Relaxed structures from a DFT study of La on Al's site in a stack of amorphous Al2O3 between Mo(110) electrodes with 6.2 more O per nm²

They can include metastable forms and reference structures, such as a clean host or a free molecule. Learned potentials proposed many of the starting structures, and made any amorphous part.

A periodic cell (Al65LaMo80O113), relaxed in r2SCAN:
259
Lattice="10.3305 0 0 -0.961 10.8722 0 -0.2995 -0.2662 28.168" pbc="T T T"
Mo 1.632 2.411 0.036
Mo 9.381 2.943 0.047
Mo 4.091 4.463 0.041
Mo 8.808 5.778 0.05
Mo 0.983 7.764 0.013
Mo 6.901 1.069 0.127
Mo 4.268 1.635 0.125
Mo 6.516 3.782 0.056
Mo 1.059 5.223 0.126
Mo 3.431 9.908 0.083
Mo 0.833 10.579 0.102
Mo 3.592 7.199 0.188
Mo -0.443 9.539 2.14
Mo 2.949 0.689 2.234
Mo 7.947 1.988 2.234
Mo 2.688 3.409 2.193
Mo 7.697 4.753 2.204
Mo 2.436 6.116 2.229
Mo -0.216 6.854 2.238
Mo 7.462 7.494 2.188
Mo 4.845 8.14 2.208
Mo 7.274 10.142 2.157
Mo 0.3 1.371 2.271
Mo 5.326 2.688 2.278
Mo 0.009 4.051 2.271
Mo 5.075 5.42 2.273
Mo 2.165 8.852 2.273
Mo 4.631 10.797 2.266
Mo 9.407 0.35 4.43
Mo 6.295 6.469 4.422
Mo 1.002 7.84 4.416
Mo 8.673 8.527 4.441
Mo 6.812 1.019 4.483
Mo 4.143 1.698 4.471
Mo 1.49 2.388 4.463
Mo 9.17 3.091 4.467
Mo 6.544 3.721 4.473
Mo 3.894 4.428 4.452
Mo 1.237 5.132 4.46
Mo 8.917 5.796 4.467
Mo 3.644 7.158 4.461
Mo 6.047 9.193 4.471
Mo 3.427 9.861 4.469
Mo 0.76 10.537 4.456
Mo 5.066 5.421 6.632
Mo 7.481 7.532 6.63
Mo -0.437 9.551 6.603
Mo 2.965 0.667 6.712
Mo 0.281 1.378 6.672
Mo 7.983 2.01 6.724
Mo 5.371 2.687 6.678
Mo 2.686 3.394 6.651
Mo 0.022 4.086 6.704
Mo 7.704 4.773 6.67
Mo 2.437 6.113 6.654
Mo -0.226 6.822 6.695
Mo 4.868 8.127 6.711
Mo 2.223 8.829 6.7
Mo 5.622 -0.056 6.79
Mo 7.252 10.216 6.758
Mo 4.173 1.649 8.841
Mo 3.96 4.288 8.82
Mo 1.326 5.12 8.837
Mo 8.839 5.914 8.755
Mo 6.181 6.24 8.791
Mo 0.991 7.94 8.783
Mo 9.616 0.374 8.886
Mo 1.545 2.341 8.865
Mo 9.202 3.277 8.885
Mo 6.631 3.612 8.905
Mo 8.825 8.636 8.871
Mo 0.852 10.519 8.87
Mo 3.582 7.138 9.045
Mo 6.068 8.879 8.958
Mo 3.535 9.716 8.957
Mo 6.821 1.076 9.118
O -0.32 4.938 10.107
O 7.413 7.529 10.062
O 4.988 0.377 10.247
O 2.587 1.105 10.172
O 2.302 3.857 10.189
O 4.579 5.755 10.221
O 1.735 6.674 10.225
O 6.962 10.46 10.207
O -0.076 2.141 10.255
O 4.522 8.543 10.525
O 6.527 4.334 10.924
Al 0.198 6.655 11.32
Al 3.668 0.422 11.566
O 7.194 1.584 11.572
Al 2.708 3.336 11.781
Al 5.264 5.256 11.805
Al 7.547 7.359 11.826
Al 8.076 0.103 11.942
O 3.984 2.139 12.024
Al -0.128 2.244 12.02
Al 7.305 3.223 12.028
O 8.882 6.296 12.085
O 0.404 8.299 12.095
O 9.809 0.538 12.288
O 5.875 6.886 12.314
O 7.987 9.013 12.324
Al 4.568 8.247 12.397
O 1.25 10.562 12.377
O 8.989 3.465 12.501
O 3.64 4.705 12.538
Al -0.451 9.884 12.476
O 0.851 5.6 12.628
O 3.648 10.006 12.634
O 3.023 7.419 12.696
O 1.359 2.836 12.813
Al 1.959 8.923 12.82
O 6.047 3.906 13.273
Al 9.533 5.021 13.298
Al 2.45 5.87 13.308
Al 4.695 2.712 13.507
O 6.513 10.591 13.633
Al 7.744 9.396 14.083
Al 4.709 10.515 14.133
O 4.967 8.656 14.194
O 5.556 1.426 14.273
O -0.842 9.686 14.286
O 8.104 5.416 14.368
O 1.696 8.732 14.543
O 3.362 2.674 14.628
Al 1.695 3.345 14.615
O 0.027 4.254 14.746
Al 6.742 4.376 14.897
O 2.234 5.179 14.926
O 7.375 7.973 14.992
O 7.946 3.081 15.409
O -0.218 7.008 15.403
Al 0.133 8.769 15.484
Al 8.371 6.639 15.564
O 5.891 5.897 15.657
Al 5.611 7.77 15.653
O 3.598 10.591 15.652
Al 4.631 1.749 15.852
Al 2.815 9.053 15.858
O 0.839 2.402 15.977
Al 0.787 5.625 16.021
O 5.574 3.421 16.081
Al 9.552 3.258 16.164
O 3.896 7.763 16.365
Al 7.103 2.637 16.937
O 1.372 9.215 16.884
O 9.174 9.192 16.931
O 6.369 9.15 16.962
O 3.378 2.057 17.088
O -0.436 4.758 17.126
O 6.111 1.131 17.182
Al 5.609 5.006 17.236
O 8.118 6.696 17.305
Al 1.676 1.988 17.417
O 1.767 6.317 17.385
O 8.769 2.156 17.574
Al 7.792 8.382 17.696
O 7.145 4.271 17.791
Al 3.608 6.728 17.777
O 3.926 4.863 17.93
Al 0.115 9.743 17.963
Al 5.725 10.449 17.984
O 5.463 6.681 18.114
O 1.405 0.514 18.282
Al 8.709 5.281 18.468
La 3.917 0.48 18.628
O 4.408 9.572 18.782
O 1.651 3.048 18.852
Al 1.248 6.567 19.036
Al 3.044 4.079 19.195
O 7.609 0.278 19.345
Al 8.502 1.872 19.31
O 2.879 7.473 19.32
O -0.431 6.563 19.438
O 7.545 8.227 19.495
O -0.027 9.022 19.517
Al 6.292 6.874 19.64
O 9.351 3.858 19.71
O 7.547 5.702 19.911
O 2.088 5.326 20.063
O 5.222 1.244 20.16
O 7.232 2.768 20.234
Al 0.467 2.973 20.163
O -0.343 1.352 20.281
Al 3.541 8.914 20.307
O 2.191 9.996 20.302
Al 9.121 7.933 20.437
O 3.88 3.392 20.59
Al 0.564 10.276 20.736
O 4.938 6.619 20.759
Al 6.551 0.302 20.911
Al 7.835 4.301 20.911
Al 3.177 6.391 21.018
Al 5.585 2.751 21.073
O 4.818 9.584 21.34
O -0.929 9.69 21.558
O 1.18 3.426 21.767
O 2.706 7.891 21.804
Al 9.597 0.447 21.924
O 1.821 0.639 21.944
O 6.19 4.378 21.854
O 6.994 10.532 22.006
Al 2.962 3.648 22.154
O 9.084 7.426 22.223
O 6.201 1.554 22.287
O 8.944 4.642 22.294
O 3.536 5.314 22.414
Al 5.373 5.871 22.44
O 9.044 2.074 22.459
Al 5.974 9.149 22.572
O 6.319 7.428 22.709
Al -0.249 3.426 22.836
Al 2.964 0.755 23.246
O 3.667 2.424 23.192
Al 7.535 1.924 23.291
Al 8.945 6.049 23.323
Al -1.013 9.039 23.268
Al 2.256 8.424 23.406
O -0.214 0.056 23.679
O 2.846 10.076 23.707
O 0.542 8.48 23.917
O 5.381 9.148 24.247
O 0.069 5.698 24.306
O 0.212 2.957 24.431
O 7.238 3.281 24.36
O 5.193 5.885 24.351
O 7.921 8.883 24.413
O 7.644 6.07 24.488
Al 6.591 7.593 24.616
O 7.483 0.824 24.656
O 2.54 7.196 24.658
Al 0.519 1.212 24.843
O 2.246 1.22 24.814
O 2.601 4.242 24.884
Al 4.145 10.186 24.994
Al 6.492 4.738 25.07
Al 3.539 5.766 25.073
Al 3.575 2.591 25.16
Al 0.714 7.175 25.244
O 4.899 1.053 25.324
Al 7.638 10.474 25.252
Al 0.866 4.385 25.383
Al 6.344 2.092 25.474
O 5.148 3.503 25.606
O 9.994 0.357 26.123
O 1.209 5.901 26.489
O 6.58 7.675 26.498
O -0.372 8.005 26.465
O 4.119 9.347 26.532
O 6.998 4.944 26.84
O 4.082 5.814 26.789
O 0.349 3.428 26.87
O 6.786 10.371 26.916
O 7.282 2.281 26.973
O 2.999 2.605 26.969
Mo 8.372 7.885 27.896
Mo 5.872 6.317 28.002
Mo 5.684 8.9 27.998
Mo 9.351 0.226 28.136

A periodic cell (Al65LaMo80O113), relaxed in r2SCAN:
259
Lattice="10.3305 0 0 -0.961 10.8722 0 -0.2995 -0.2662 28.168" pbc="T T T"
Mo 9.423 2.952 0.022
Mo 4.107 4.472 0.015
Mo 8.831 5.809 0.031
Mo 3.465 9.919 0.04
Mo 6.938 1.088 0.124
Mo 4.286 1.671 0.108
Mo 6.524 3.824 0.065
Mo 1.089 5.274 0.094
Mo 0.882 10.605 0.062
Mo 3.599 7.245 0.188
Mo -0.422 9.556 2.116
Mo 7.297 10.162 2.139
Mo 2.971 0.706 2.211
Mo 7.966 2.007 2.228
Mo 2.707 3.432 2.171
Mo 0.028 4.071 2.249
Mo 7.712 4.776 2.195
Mo 2.445 6.142 2.218
Mo -0.201 6.874 2.218
Mo 7.475 7.517 2.175
Mo 4.856 8.169 2.2
Mo 0.325 1.391 2.254
Mo 5.342 2.704 2.27
Mo 5.084 5.444 2.267
Mo 2.175 8.878 2.269
Mo 4.646 10.819 2.251
Mo 9.417 0.363 4.419
Mo 1.501 2.401 4.45
Mo 3.896 4.438 4.443
Mo 6.299 6.481 4.413
Mo 1.008 7.853 4.408
Mo 8.682 8.539 4.429
Mo 0.767 10.55 4.449
Mo 6.817 1.033 4.476
Mo 4.151 1.711 4.462
Mo 9.178 3.105 4.459
Mo 6.551 3.733 4.469
Mo 1.241 5.146 4.452
Mo 8.926 5.808 4.461
Mo 3.646 7.171 4.458
Mo 6.056 9.208 4.461
Mo 3.433 9.874 4.463
Mo 2.681 3.396 6.648
Mo 5.057 5.42 6.63
Mo 7.477 7.539 6.622
Mo -0.444 9.558 6.6
Mo 2.962 0.668 6.71
Mo 0.281 1.39 6.663
Mo 7.982 2.018 6.721
Mo 5.367 2.684 6.682
Mo 0.018 4.094 6.703
Mo 7.697 4.781 6.673
Mo 2.429 6.117 6.655
Mo -0.237 6.831 6.702
Mo 4.862 8.125 6.705
Mo 2.213 8.827 6.705
Mo 7.244 10.224 6.746
Mo 5.618 -0.062 6.789
Mo 3.923 4.269 8.84
Mo 8.812 5.935 8.758
Mo 6.136 6.215 8.795
Mo 0.969 7.953 8.796
Mo 9.636 0.418 8.873
Mo 4.172 1.631 8.853
Mo 1.54 2.348 8.883
Mo 9.193 3.292 8.891
Mo 6.616 3.594 8.914
Mo 1.316 5.118 8.852
Mo 8.78 8.684 8.878
Mo 6.035 8.83 8.949
Mo 0.856 10.523 8.867
Mo 3.529 9.703 8.965
Mo 6.827 1.083 9.143
Mo 3.554 7.107 9.056
O 7.436 7.456 10.048
O -0.331 4.974 10.128
O 2.582 1.098 10.187
O 2.282 3.845 10.23
O 4.548 5.713 10.246
O 1.701 6.668 10.239
O 7.009 10.385 10.168
O 4.973 0.357 10.265
O -0.091 2.144 10.269
O 4.503 8.502 10.531
O 6.481 4.255 10.938
Al 0.175 6.569 11.356
O 7.203 1.515 11.509
Al 3.645 0.393 11.589
Al 2.655 3.288 11.828
Al 5.226 5.182 11.832
Al 7.523 7.286 11.819
Al 8.075 0.025 11.908
Al -0.168 2.195 12.039
O 3.935 2.101 12.101
Al 7.248 3.141 12.05
O 8.854 6.233 12.124
O 0.37 8.239 12.097
O 9.796 0.474 12.265
O 5.854 6.815 12.308
O 7.931 8.944 12.334
Al 4.544 8.174 12.395
O 1.226 10.504 12.379
O 8.933 3.402 12.528
Al -0.469 9.828 12.492
O 3.6 4.639 12.618
O 3.621 9.945 12.619
O 0.816 5.535 12.687
O 3 7.344 12.727
Al 1.936 8.859 12.822
O 1.306 2.776 12.86
O 5.995 3.863 13.285
Al 9.484 4.952 13.347
Al 2.407 5.809 13.393
Al 4.608 2.702 13.611
O 6.496 10.578 13.608
Al 7.685 9.347 14.085
Al 4.697 10.48 14.083
O 4.996 8.608 14.154
O 5.506 1.393 14.288
O -0.898 9.636 14.295
O 8.055 5.391 14.407
O 1.655 8.67 14.539
O 3.259 2.555 14.728
Al 1.602 3.242 14.713
O -0.042 4.141 14.799
Al 6.67 4.359 14.906
O 2.151 5.108 15.011
O 7.332 7.988 15.105
O 7.855 3.047 15.417
O -0.279 6.975 15.444
Al 0.092 8.746 15.497
O 5.807 5.878 15.639
Al 8.315 6.609 15.611
Al 5.537 7.727 15.645
O 3.616 10.51 15.567
Al 4.498 1.525 15.886
Al 2.766 9.048 15.864
O 0.726 2.281 16.122
O 5.446 3.412 16.06
Al 0.702 5.585 16.102
Al 9.449 3.178 16.225
O 3.832 7.739 16.345
O 1.319 9.271 16.818
Al 6.957 2.636 16.908
O 9.171 9.194 17.026
O 3.204 1.625 17.134
O 6.284 9.202 17.068
O 5.93 1.177 17.218
O -0.551 4.69 17.159
Al 5.472 4.982 17.214
O 8.033 6.686 17.341
O 1.63 6.39 17.437
Al 1.535 1.745 17.566
O 8.558 2.094 17.621
Al 7.737 8.401 17.685
O 7.017 4.258 17.775
Al 3.487 6.726 17.768
O 3.763 4.841 17.871
Al 5.547 10.501 18.009
O 5.351 6.649 18.103
Al 0.196 9.564 18.064
Al 8.569 5.213 18.494
O 1.28 0.333 18.664
O 4.122 9.866 18.738
O 1.519 2.985 18.896
Al 1.068 6.8 19.08
La 4.115 1.1 19.166
Al 2.825 4.19 19.182
O 2.912 7.552 19.287
Al 8.215 1.982 19.386
O 0.208 8.463 19.409
O 7.189 0.443 19.49
O -0.569 6.243 19.493
O 7.54 8.2 19.487
Al 6.212 6.877 19.612
O 9.046 3.694 19.75
O 7.381 5.654 19.93
O 1.997 5.48 20.041
O 9.78 1.338 20.23
Al 0.276 2.953 20.208
Al 3.438 9.054 20.227
O 2.103 10.132 20.178
O 6.766 2.787 20.282
Al 9.109 7.72 20.344
Al 1.496 -0.176 20.521
O 3.764 3.433 20.496
O 4.922 6.657 20.781
Al 3.147 6.525 20.943
Al 7.576 4.269 20.964
Al 6.482 0.362 21.219
O 4.703 1.032 21.341
O 4.852 9.529 21.273
O -0.785 9.83 21.353
O 1.938 1.043 21.684
Al 5.371 2.788 21.682
O 1.086 3.624 21.705
O 2.65 8.012 21.724
Al 9.571 0.478 21.858
O 7.031 10.483 22.018
Al 2.855 3.818 22.057
O 6.086 4.431 22.075
O 9.078 7.493 22.147
O 8.797 4.675 22.272
O 9.217 2.162 22.442
O 3.449 5.452 22.369
O 6.534 1.685 22.51
Al 5.283 5.962 22.479
Al 6.003 9.091 22.512
O 6.373 7.41 22.713
Al 3.333 0.91 22.795
Al -0.23 3.637 22.885
O 3.923 2.728 22.994
Al -0.952 9.101 23.108
Al 8.882 6.11 23.264
Al 2.25 8.5 23.342
O -0.079 0.071 23.549
Al 7.862 2.072 23.476
O 2.906 10.134 23.578
O 0.537 8.485 23.845
O 0.068 5.634 24.161
O 5.432 9.186 24.198
O 8.008 8.932 24.348
O 2.47 1.356 24.44
O 0.296 2.953 24.408
O 5.176 5.954 24.37
O 7.437 3.395 24.501
O 7.674 6.155 24.524
O 2.536 7.257 24.61
Al 6.648 7.682 24.617
Al 0.753 1.196 24.675
O 7.736 0.919 24.756
O 2.648 4.277 24.833
Al 4.168 10.225 24.903
Al 3.67 2.642 25.059
Al 6.516 4.816 25.067
Al 3.525 5.832 25.074
O 5.03 1.103 25.178
Al 0.706 7.175 25.154
Al 7.835 10.494 25.255
Al 0.913 4.374 25.356
Al 6.442 2.138 25.468
O 5.22 3.534 25.532
O -0.055 0.331 26.048
O 1.198 5.899 26.39
O -0.369 7.985 26.412
O 6.608 7.726 26.49
O 4.159 9.455 26.484
O 4.07 5.838 26.793
O 3.038 2.598 26.882
O 0.365 3.468 26.864
O 6.993 4.992 26.854
O 6.942 10.376 26.9
O 7.3 2.32 27.01
Mo 8.391 7.906 27.873
Mo 5.881 6.362 27.999
Mo 5.716 8.954 27.978
Mo 9.433 0.278 28.096
Mo 0.697 7.534 28.13
Mo 1.376 2.177 28.163

A periodic cell (Al65LaMo80O113), relaxed in r2SCAN:
259
Lattice="10.3305 0 0 -0.961 10.8722 0 -0.2995 -0.2662 28.168" pbc="T T T"
Mo 9.453 2.92 0.008
Mo 8.86 5.775 0.031
Mo 0.916 10.572 0.044
Mo 6.966 1.069 0.125
Mo 4.317 1.648 0.06
Mo 6.558 3.808 0.07
Mo 1.114 5.234 0.094
Mo 3.489 9.885 0.051
Mo 3.637 7.205 0.175
Mo -0.388 9.525 2.118
Mo 7.328 10.134 2.14
Mo 3 0.678 2.202
Mo 0.359 1.36 2.249
Mo 7.996 1.978 2.224
Mo 2.742 3.395 2.154
Mo 0.058 4.038 2.247
Mo 7.744 4.745 2.199
Mo 2.479 6.106 2.211
Mo -0.169 6.842 2.218
Mo 7.507 7.486 2.176
Mo 4.888 8.136 2.2
Mo 4.671 10.795 2.242
Mo 5.367 2.673 2.264
Mo 5.114 5.415 2.266
Mo 2.208 8.845 2.264
Mo 9.447 0.333 4.418
Mo 1.533 2.371 4.447
Mo 3.923 4.407 4.438
Mo 6.326 6.451 4.414
Mo 1.039 7.822 4.408
Mo 8.711 8.508 4.43
Mo 0.797 10.521 4.448
Mo 6.845 1.004 4.473
Mo 4.178 1.683 4.457
Mo 9.21 3.072 4.457
Mo 6.578 3.703 4.467
Mo 1.274 5.114 4.45
Mo 8.956 5.778 4.461
Mo 3.674 7.142 4.459
Mo 6.082 9.18 4.46
Mo 3.461 9.847 4.462
Mo 5.085 5.392 6.636
Mo 7.501 7.51 6.625
Mo -0.416 9.53 6.601
Mo 2.987 0.644 6.718
Mo 0.311 1.358 6.668
Mo 8.012 1.985 6.715
Mo 5.388 2.656 6.677
Mo 2.709 3.365 6.651
Mo 0.051 4.062 6.704
Mo 7.725 4.753 6.667
Mo 2.459 6.086 6.659
Mo -0.205 6.8 6.703
Mo 4.887 8.096 6.709
Mo 2.24 8.803 6.71
Mo 7.271 10.196 6.746
Mo 4.679 10.785 6.79
Mo 8.839 5.902 8.748
Mo 6.153 6.179 8.813
Mo 0.996 7.93 8.796
Mo 9.663 0.388 8.879
Mo 4.192 1.604 8.868
Mo 1.573 2.33 8.914
Mo 9.228 3.259 8.883
Mo 6.64 3.565 8.88
Mo 3.932 4.237 8.861
Mo 1.346 5.081 8.865
Mo 8.814 8.653 8.875
Mo 6.063 8.811 8.943
Mo 0.886 10.503 8.882
Mo 3.558 9.687 8.981
Mo 6.846 1.059 9.143
Mo 3.576 7.083 9.057
O 7.444 7.448 10.037
O -0.306 4.943 10.129
O 2.616 1.08 10.224
O 1.718 6.643 10.243
O 7.023 10.371 10.169
O 4.994 0.344 10.293
O -0.074 2.122 10.281
O 2.312 3.819 10.281
O 4.534 5.678 10.265
O 4.541 8.476 10.528
O 6.521 4.288 10.867
Al 0.18 6.552 11.339
O 7.235 1.517 11.488
Al 3.68 0.433 11.65
Al 5.236 5.136 11.834
Al 7.518 7.258 11.802
Al 8.075 0.015 11.906
Al 2.673 3.272 11.899
Al -0.179 2.202 12.047
Al 7.26 3.156 11.987
O 0.359 8.252 12.044
O 8.861 6.219 12.082
O 3.963 2.126 12.216
O 9.796 0.467 12.271
O 5.861 6.774 12.308
O 7.868 8.912 12.348
Al 4.567 8.133 12.382
O 1.249 10.499 12.432
O 8.925 3.414 12.546
Al -0.452 9.844 12.482
O 3.629 9.895 12.6
O 3.603 4.631 12.715
O 0.805 5.566 12.726
O 3.02 7.317 12.699
Al 1.943 8.825 12.772
O 1.271 2.801 12.892
O 6.03 3.897 13.185
Al 9.473 4.979 13.363
Al 2.395 5.821 13.434
O 6.483 10.593 13.612
Al 4.612 2.809 13.82
Al 4.679 10.441 14.046
Al 7.632 9.32 14.084
O 5.035 8.579 14.155
O 5.418 1.326 14.288
O -0.939 9.618 14.269
O 8.029 5.53 14.357
O 1.603 8.476 14.472
O 3.122 2.41 14.764
Al 1.53 3.226 14.769
Al 6.631 4.504 14.793
O -0.096 4.169 14.855
O 2.122 5.129 15.069
O 7.318 8.069 15.264
Al 0.046 8.701 15.402
O 7.792 3.287 15.463
O -0.344 6.971 15.51
O 3.49 10.37 15.458
O 5.281 3.519 15.631
O 5.816 5.928 15.681
Al 8.252 6.62 15.693
Al 5.502 7.768 15.715
Al 4.29 1.273 15.8
Al 2.654 8.931 15.808
O 0.698 2.334 16.229
Al 0.723 5.662 16.18
Al 9.411 3.262 16.309
O 3.783 7.725 16.365
Al 6.796 2.56 16.72
O 1.184 9.362 16.654
O 5.871 1.051 16.948
Al 5.168 4.856 17.087
O 9.032 9.196 17.117
O 3.255 1.584 17.218
O 6.053 9.081 17.227
O -0.489 4.762 17.269
O 7.989 6.619 17.437
O 8.419 2.249 17.546
O 1.573 6.618 17.499
Al 1.595 1.789 17.645
Al 7.628 8.376 17.747
O 3.474 4.853 17.788
Al 3.451 6.779 17.835
Al 0.127 9.664 17.949
O 6.112 3.646 17.962
Al 5.232 10.458 18.016
O 5.256 6.483 18.117
O 1.3 0.349 18.652
Al 8.905 5.359 18.728
O 1.457 3.004 18.95
O 3.72 10.249 18.871
La 4.664 1.941 19.032
Al 2.593 4.324 19.226
Al 1.169 7.102 19.181
O 6.959 0.572 19.335
Al 8.149 2.056 19.292
O 3.005 7.756 19.334
O 0.48 8.812 19.445
Al 6.247 6.736 19.547
O 7.491 8.162 19.547
O -0.5 6.615 19.597
O 9.172 3.731 19.797
O 7.433 5.501 19.807
O 9.483 1.237 20.044
O 1.982 5.715 20.071
Al 0.35 2.623 20.379
Al 3.326 9.338 20.4
Al 0.52 10.592 20.401
O 6.883 2.722 20.497
O 3.662 3.647 20.471
Al 9.091 8.024 20.5
O 5.028 6.635 20.781
Al 7.706 4.251 21.007
Al 3.264 6.616 20.954
Al 6.53 0.494 21.175
O 4.774 1.24 21.227
O 2.054 10.387 21.184
O 1.188 1.236 21.286
O -0.862 9.709 21.267
O 4.855 9.678 21.297
Al 9.695 0.525 21.729
O 1.161 3.743 21.746
O 2.73 8.049 21.768
Al 5.487 2.825 21.939
O 7.072 10.584 21.952
Al 2.897 3.931 22.102
O 6.184 4.482 22.135
O 9.089 7.525 22.24
O 9.265 2.236 22.345
O 8.868 4.738 22.288
O 3.533 5.548 22.416
Al 5.359 6.027 22.501
Al 6.035 9.208 22.513
Al 3.447 0.702 22.587
O 6.509 1.623 22.724
O 6.388 7.511 22.723
Al -0.157 3.695 22.889
O 3.951 2.758 22.961
Al -0.919 9.117 23.17
Al 8.945 6.131 23.312
O -0.001 0.065 23.442
Al 2.306 8.507 23.386
Al 7.988 2.043 23.479
O 3.041 10.098 23.639
O 0.593 8.497 23.877
O 2.516 1.281 24.194
O 0.121 5.618 24.188
O 5.553 9.273 24.237
O 0.343 2.921 24.392
O 5.248 6.012 24.39
O 8.077 8.948 24.406
O 7.563 3.402 24.492
O 7.713 6.182 24.529
Al 0.813 1.157 24.593
O 2.58 7.244 24.639
Al 6.682 7.713 24.618
O 7.853 0.939 24.794
O 2.684 4.26 24.779
Al 3.721 2.591 24.954
Al 6.585 4.814 25.033
Al 3.584 5.808 25.046
Al 4.248 10.23 24.961
Al 0.767 7.159 25.177
O 5.072 1.093 25.272
Al 7.864 10.477 25.317
Al 6.505 2.149 25.421
O 5.273 3.528 25.369
Al 0.964 4.341 25.357
O 0.028 0.301 26.002
O 1.249 5.866 26.408
O -0.325 7.955 26.425
O 6.652 7.718 26.504
O 4.218 9.406 26.511
O 3.061 2.549 26.795
O 7.014 4.965 26.84
O 4.1 5.784 26.783
O 0.394 3.439 26.854
O 6.964 10.369 26.927
O 7.308 2.307 27.004
Mo 8.425 7.878 27.88
Mo 5.912 6.332 27.994
Mo 5.751 8.921 27.994
Mo 9.477 0.253 28.105
Mo 1.417 2.14 28.13
Mo 0.733 7.497 28.139
Mo 3.85 4.148 28.155
